Relaxed structures from a DFT study of a free-standing (101) film of 4 cation layers cut from polar orthorhombic (Pca21) ZrO2; polar axis c, with 1 × (F⁻ added on the positive face and O replaced by F on the negative face) per 37 Å² cell

They can include metastable forms, forms that only their symmetry keeps from distorting, and reference structures, such as a clean host or a free molecule. Many lattices were held, and may come from another functional. Learned potentials proposed many of the starting structures, and made any amorphous part.

A film (2 F, 15 O and 8 Zr atoms), relaxed in r2SCAN+rVV10:
25
Lattice="5.0622 0 0 0 7.3253 0 0 0 22.9" pbc="T T F"
F 0.405 0.508 7.023
O 2.607 5.746 8.336
O 2.308 2.143 8.492
Zr 1.466 0.2 8.627
Zr 1.379 4.067 8.582
O 4.55 3.583 8.851
O 0.347 5.949 9.309
Zr 3.685 2.233 10.176
O 2.826 0.177 10.3
O 0.398 1.182 10.258
O 2.178 3.939 10.342
Zr 3.732 5.533 10.278
O 4.533 3.91 11.416
Zr 1.432 0.297 11.987
O 2.648 2.081 12.03
O 4.748 6.523 12.027
O 2.266 5.651 12.075
Zr 1.262 3.749 12.43
O 0.391 1.82 13.118
Zr 3.711 5.63 13.571
O 2.796 0.174 13.879
Zr 3.695 2.009 14.024
O 2.776 3.816 13.972
O 0.302 4.672 13.963
F 4.158 1.831 15.877

A film (2 F, 15 O and 8 Zr atoms), relaxed in r2SCAN+rVV10:
25
Lattice="5.0622 0 0 0 7.3253 0 0 0 22.8" pbc="T T F"
F 0.477 0.409 6.982
O 2.665 5.766 8.336
O 2.33 2.103 8.469
Zr 1.424 4.042 8.508
Zr 1.486 0.174 8.623
O 4.643 3.417 8.656
O 0.363 5.867 9.252
Zr 3.741 2.233 10.097
O 0.417 1.099 10.239
O 2.866 0.183 10.33
O 2.242 3.954 10.27
Zr 3.747 5.552 10.254
O 4.606 3.863 11.207
Zr 1.487 0.337 12.007
O 2.677 2.171 12.014
O 2.307 5.641 12.075
O 4.855 6.388 12.118
Zr 1.241 3.732 12.355
O 0.376 1.797 12.983
Zr 3.639 5.689 13.588
O 2.841 0.268 13.807
O 5.01 4.21 13.908
Zr 3.763 2.288 13.979
O 2.54 3.939 14.01
F 4.095 1.861 15.818

A film (2 F, 15 O and 8 Zr atoms), relaxed in r2SCAN+rVV10:
25
Lattice="5.0622 0 0 0 7.3253 0 0 0 23.4" pbc="T T F"
F 1.593 4.209 6.978
Zr 1.356 4.062 8.875
O 2.262 2.014 9.021
O 2.68 5.919 9.018
O 4.685 3.162 9.123
Zr 1.507 0.182 9.39
O 0.241 5.851 9.594
Zr 3.706 2.288 10.625
O 2.332 3.985 10.732
Zr 3.73 5.579 10.825
O 0.349 1.02 10.909
O 2.8 0.226 10.982
O 4.685 3.882 11.665
O 2.652 2.238 12.622
Zr 1.442 0.375 12.679
O 2.303 5.645 12.65
O 4.852 6.373 12.733
Zr 1.234 3.777 12.897
O 0.345 1.826 13.604
Zr 3.599 5.71 14.191
O 2.802 0.289 14.404
O 4.954 4.203 14.442
Zr 3.722 2.351 14.573
O 2.484 3.997 14.624
F 3.995 1.918 16.422
